Relaxed structures from a DFT study of a free-standing (110) film of 3 cation layers cut from polar orthorhombic (Pca21) HfO2; polar axis c, bare

They can include metastable forms, forms that only their symmetry keeps from distorting, and reference structures, such as a clean host or a free molecule. Many lattices were held, and may come from another functional. Learned potentials proposed many of the starting structures, and made any amorphous part.

A film (6 Hf and 12 O atoms), relaxed in r2SCAN+rVV10:
18
Lattice="5.0381 0 0 0 7.2419 0 0 0 18.6" pbc="T T F"
O 0.04 5.228 6.977
O 2.944 0.799 7.129
O 2.455 5.339 7.138
Hf 1.246 3.641 7.378
Hf 1.328 7.028 7.468
O 0.444 1.762 7.616
O 3.071 3.222 8.188
Hf 3.762 5.187 8.678
Hf 3.722 1.459 8.973
O 4.989 6.894 9.112
O 0.566 4.1 9.17
O 2.46 6.885 9.259
O 3.152 4.456 10.463
Hf 1.139 0.145 10.728
O 2.429 1.772 10.682
O 5.01 1.785 10.672
Hf 1.433 3.709 10.88
O 0.963 5.576 11.623

A film (6 Hf and 12 O atoms), relaxed in r2SCAN+rVV10:
18
Lattice="5.0381 0 0 0 7.2419 0 0 0 19.3" pbc="T T F"
O 1.975 1.686 7.011
O 4.621 4.439 7.425
Hf 1.06 3.251 7.941
O 2.068 5.455 7.873
Hf 1.369 0.148 8.061
O 4.963 1.568 8.412
Hf 3.666 5.057 9.064
O 2.547 3.231 9.4
O 0.058 6.497 9.638
O 2.523 0.373 9.663
O 0.034 3.638 9.901
Hf 3.953 1.812 10.237
O 2.656 5.301 10.889
Hf 1.212 6.721 11.24
O 0.513 1.414 11.428
Hf 1.521 3.619 11.36
O 2.998 2.43 11.876
O 0.604 5.183 12.289

A film (6 Hf and 12 O atoms), relaxed in r2SCAN+rVV10:
18
Lattice="5.0381 0 0 0 7.2419 0 0 0 19.4" pbc="T T F"
O 1.798 1.458 6.994
O 0.156 4.599 7.6
O 2.727 5.826 7.718
Hf 1.288 7.09 8.026
Hf 1.008 2.898 8.086
O 4.802 1.385 8.53
Hf 3.841 5.044 9.105
O 2.564 3.343 9.319
O 2.308 0.511 9.66
O 0.269 6.29 9.742
O 0.015 3.457 10.081
Hf 3.776 1.756 10.296
O 2.814 5.415 10.87
Hf 1.57 3.902 11.314
Hf 1.29 6.951 11.376
O 4.892 0.977 11.683
O 2.425 2.203 11.802
O 0.778 5.341 12.406

A film (6 Hf and 12 O atoms), relaxed in r2SCAN+rVV10:
18
Lattice="5.0381 0 0 0 7.2419 0 0 0 18.8" pbc="T T F"
O 0.453 1.22 7.003
O 0.45 4.863 7.001
Hf 1.204 3.043 7.524
O 3.211 6.659 7.508
O 3.159 3.038 7.641
Hf 1.261 6.662 7.647
Hf 3.913 1.218 8.756
Hf 3.913 4.862 8.754
O 0.093 3.04 9.09
O 5.012 6.661 9.14
O 1.942 1.094 9.158
O 1.94 4.976 9.155
O 4.23 1.269 10.705
O 4.229 4.806 10.703
Hf 1.122 1.212 11.034
Hf 1.121 4.847 11.032
O 1.504 3.03 11.735
O 1.444 6.65 11.799
